Relaxed structures: Fm-3m ZrN(100) on Fm-3m Cs2ZrCl6(100)

5 cells of ZrN(100) on 1 of Cs2ZrCl6(100), with [031] along [011]; the film is strained by +0.7% and +0.7% in the plane and +0.0% along its normal. The learned potential PET-MAD placed the film on the substrate, for up to three pairs of terminations. DFT then relaxed up to 6 Å on each side of the interface, with the rest of the substrate held and the rest of the film rigid, and the same atoms of each slab alone.

The interface (24 Cl, 8 Cs, 30 N and 34 Zr atoms), relaxed in r2SCAN+rVV10:
96
Lattice="7.2954 0 0 0 7.2954 0 0 0 48" pbc="T T F"
Cl 3.64 3.64 6.543
Cs 3.635 7.294 6.783
Zr 3.651 3.646 9.037
Cl 1.911 1.891 9.067
Cl 5.386 1.891 9.056
Cl 1.902 5.39 9.062
Cl 5.387 5.397 9.054
Cl 3.653 3.646 11.514
Cs 0.006 3.647 11.641
Cs 3.65 7.293 11.696
Cl 7.293 7.291 11.8
Zr 0 0 14.275
Cl 1.75 1.75 14.275
Cl 5.546 1.75 14.275
Cl 1.75 5.546 14.275
Cl 5.546 5.546 14.275
Cl 0 0 16.75
Cs 3.648 0 16.854
Cs 0 3.648 16.854
Cl 3.648 3.648 16.959
Cl 1.898 1.898 19.434
Cl 5.397 1.898 19.434
Zr 3.648 3.648 19.434
Cl 1.898 5.397 19.434
Cl 5.397 5.397 19.434
Cl 3.648 3.648 21.916
Cs 3.649 0 22.018
Cs 0.002 3.65 21.969
Cl 0.003 0.003 22.123
Zr 0.004 0.005 24.57
Cl 1.766 1.741 24.604
Cl 5.54 1.744 24.604
Cl 1.759 5.556 24.605
Cl 5.535 5.566 24.607
Cs 7.295 3.652 26.707
Cl 0.011 0.01 27.172
Zr 0.04 0.032 29.947
N 5.136 0.763 29.935
N 0.767 2.237 29.911
N 3.688 3.681 29.91
N 6.608 5.124 29.914
N 2.24 6.598 29.934
Zr 2.955 1.488 30.034
Zr 4.421 5.873 30.034
Zr 5.864 2.942 30.071
Zr 1.512 4.42 30.068
N 0.041 0.033 32.165
N 2.965 1.493 32.172
Zr 0.764 2.209 32.247
N 5.876 2.954 32.194
N 1.501 4.408 32.192
Zr 6.612 5.153 32.247
N 4.412 5.869 32.173
Zr 5.157 0.752 32.253
Zr 3.688 3.681 32.259
Zr 2.219 6.61 32.253
Zr 0.041 0.033 34.505
N 5.147 0.763 34.505
Zr 2.959 1.492 34.505
N 0.77 2.222 34.505
Zr 5.877 2.951 34.505
N 3.688 3.681 34.505
Zr 1.5 4.41 34.505
N 6.606 5.14 34.505
Zr 4.418 5.87 34.505
N 2.229 6.599 34.505
N 0.041 0.033 36.795
Zr 5.147 0.763 36.795
N 2.959 1.492 36.795
Zr 0.77 2.222 36.795
N 5.877 2.951 36.795
Zr 3.688 3.681 36.795
N 1.5 4.41 36.795
Zr 6.606 5.14 36.795
N 4.418 5.87 36.795
Zr 2.229 6.599 36.795
Zr 0.04 0.032 39.066
N 5.148 0.762 39.099
Zr 2.958 1.491 39.066
N 0.77 2.221 39.099
Zr 5.876 2.95 39.066
N 3.689 3.68 39.099
Zr 1.499 4.409 39.066
N 6.607 5.139 39.099
Zr 4.417 5.868 39.066
N 2.23 6.598 39.099
Zr 5.148 0.763 41.244
Zr 0.771 2.222 41.244
Zr 3.689 3.682 41.244
Zr 6.607 5.141 41.244
Zr 2.23 6.6 41.244
N 0.042 0.034 41.44
N 2.961 1.494 41.44
N 5.879 2.953 41.44
N 1.502 4.412 41.44
N 4.42 5.871 41.44

The strained slab of Fm-3m ZrN(100) alone (30 N and 30 Zr atoms), relaxed in r2SCAN+rVV10:
60
Lattice="7.2954 0 0 0 7.2954 0 0 0 25.6" pbc="T T F"
N 5.154 0.766 7.058
N 0.777 2.226 7.058
N 3.695 3.685 7.058
N 6.613 5.144 7.058
N 2.236 6.603 7.058
Zr 0.047 0.037 7.198
Zr 2.965 1.496 7.199
Zr 5.884 2.955 7.199
Zr 1.506 4.414 7.199
Zr 4.424 5.873 7.199
N 0.047 0.037 9.334
N 2.965 1.496 9.334
N 5.884 2.955 9.334
N 1.506 4.414 9.334
N 4.425 5.873 9.334
Zr 5.154 0.766 9.409
Zr 0.777 2.226 9.409
Zr 3.695 3.685 9.409
Zr 6.613 5.144 9.409
Zr 2.236 6.603 9.409
Zr 0.047 0.037 11.656
N 5.154 0.767 11.656
Zr 2.965 1.496 11.656
N 0.777 2.226 11.656
Zr 5.884 2.955 11.656
N 3.695 3.685 11.656
Zr 1.506 4.414 11.656
N 6.613 5.144 11.656
Zr 4.425 5.873 11.656
N 2.236 6.603 11.656
N 0.047 0.037 13.946
Zr 5.154 0.767 13.946
N 2.965 1.496 13.946
Zr 0.777 2.226 13.946
N 5.884 2.955 13.946
Zr 3.695 3.685 13.946
N 1.506 4.414 13.946
Zr 6.613 5.144 13.946
N 4.425 5.873 13.946
Zr 2.236 6.603 13.946
Zr 0.046 0.036 16.217
N 5.155 0.766 16.25
Zr 2.965 1.495 16.217
N 0.777 2.225 16.25
Zr 5.883 2.954 16.217
N 3.696 3.684 16.25
Zr 1.506 4.413 16.217
N 6.614 5.143 16.25
Zr 4.424 5.872 16.217
N 2.236 6.602 16.25
Zr 5.155 0.767 18.395
Zr 0.777 2.226 18.395
Zr 3.696 3.685 18.395
Zr 6.614 5.144 18.395
Zr 2.236 6.604 18.395
N 0.049 0.038 18.59
N 2.967 1.497 18.59
N 5.886 2.956 18.59
N 1.508 4.415 18.59
N 4.426 5.875 18.59
